Relaxed crystal structures

Ba3CaP2Br2 (Cm), relaxed in r2SCAN:
{"group": "Cm", "cell": {"a": 15.647, "b": 4.579, "c": 7.948, "beta": 99.58}, "sites": [["Ba", "2a", 0, 0, 0], ["Ba", "2a", 0.2234, 0, 0.7399], ["Ba", "2a", 0.5072, 0, 0.4969], ["Ca", "2a", 0.7019, 0, 0.2256], ["P", "2a", 0.1186, 0, 0.3596], ["P", "2a", 0.6125, 0, 0.8762], ["Br", "2a", 0.3511, 0, 0.1328], ["Br", "2a", 0.8595, 0, 0.6001]]}
